Relaxed structures from a DFT study of the aqueous cleavage of the As-O bond of As(OH)2-OAs(OH)2 (a cluster model of the native oxide of a III-V compound of As) by HF; 3 further explicit waters

They can include metastable forms and fragments. Learned potentials proposed many of the starting structures.

The reactants' complex (2 As, 1 F, 11 H and 8 O atoms, singlet), relaxed in B3LYP-D4 in a continuum of water:
22
pbc="F F F"
O 2.677 -2.66 0.57
As 1.072 -1.959 1.006
O 0.278 -2.458 -0.558
O 1.388 -0.208 0.579
As 1.758 0.614 -1.023
O 1.946 -0.843 -2.076
O 0.053 1.078 -1.439
F -2.296 -0.064 1.848
O -0.759 3.165 0.166
O -0.351 1.285 2.053
O -1.86 -0.775 -0.719
H 2.955 -2.383 -0.322
H -0.584 -1.975 -0.645
H 1.315 -1.547 -1.798
H -0.118 3.891 0.124
H -0.623 0.383 -1.227
H -0.501 2.075 1.465
H -0.452 2.508 -0.507
H 0.348 0.765 1.577
H -1.431 0.549 1.962
H -2.143 -0.546 0.197
H -2.672 -0.895 -1.234

The products' complex (2 As, 1 F, 11 H and 8 O atoms, singlet), relaxed in B3LYP-D4 in a continuum of water:
22
pbc="F F F"
O 1.411 1.023 0.318
As 0.973 2.016 -1.19
O 2.003 1.166 -2.384
O -0.513 1.034 -1.493
As 0.892 -2.533 -1.153
O 1.267 -1.67 0.369
O -0.5 -1.618 -1.754
F 2.151 -1.6 -2.149
O -0.719 0.965 2.179
O -2.43 1.792 0.238
O -0.781 -1.825 2.271
H 2.227 1.367 0.721
H 1.99 0.188 -2.291
H 1.302 -0.675 0.292
H -0.462 -0.628 -1.605
H -1.569 -2.199 1.849
H -0.831 -0.008 2.281
H 0.061 1.044 1.587
H -1.912 1.48 1.027
H -3.219 1.231 0.211
H -0.076 -1.884 1.586
H -1.267 1.335 -0.909

An intermediate (2 As, 1 F, 11 H and 8 O atoms, singlet), relaxed in B3LYP-D4 in a continuum of water:
22
pbc="F F F"
O -1.27 2.478 -1.186
As -0.945 1.211 -2.48
O 0.834 0.901 -2.051
O -1.62 -0.119 -1.528
As -0.718 -1.327 -0.426
O -1.987 -2.584 -0.79
O -1.54 -0.605 1.063
F -0.048 -2.793 1.336
O 1.745 0.88 0.406
O -0.395 1.845 1.324
O 2.076 -1.393 1.53
H -1.223 3.367 -1.577
H 1.406 1.33 -2.71
H -1.761 -3.368 -0.259
H -1.258 -1.201 1.783
H 1.263 -1.993 1.466
H 1.468 0.812 -0.564
H 0.908 1.311 0.866
H -0.884 0.984 1.372
H -0.727 2.229 0.476
H 1.871 -0.067 0.806
H 2.807 -1.897 1.14

An intermediate (2 As, 1 F, 11 H and 8 O atoms, singlet), relaxed in B3LYP-D4 in a continuum of water:
22
pbc="F F F"
O 3.474 -0.423 0.253
As 2.214 0.384 -0.765
O 1.829 1.81 0.302
O 0.8 -0.668 -0.271
As 0.121 -1.107 1.349
O 0.607 0.372 2.314
O -1.681 0.314 0.82
F 1.778 -1.917 1.884
O -3.01 -1.04 -1.153
O -0.652 -1.795 -2.321
O -0.739 2.547 -0.461
H 3.064 -0.943 0.976
H 1.496 1.476 1.169
H 1.276 0.101 2.967
H -1.375 1.144 0.371
H -2.209 -0.174 0.137
H -3.469 -1.837 -0.848
H -2.215 -1.369 -1.643
H -0.073 -1.384 -1.636
H -0.457 -1.314 -3.139
H 0.213 2.427 -0.236
H -0.991 3.395 -0.066
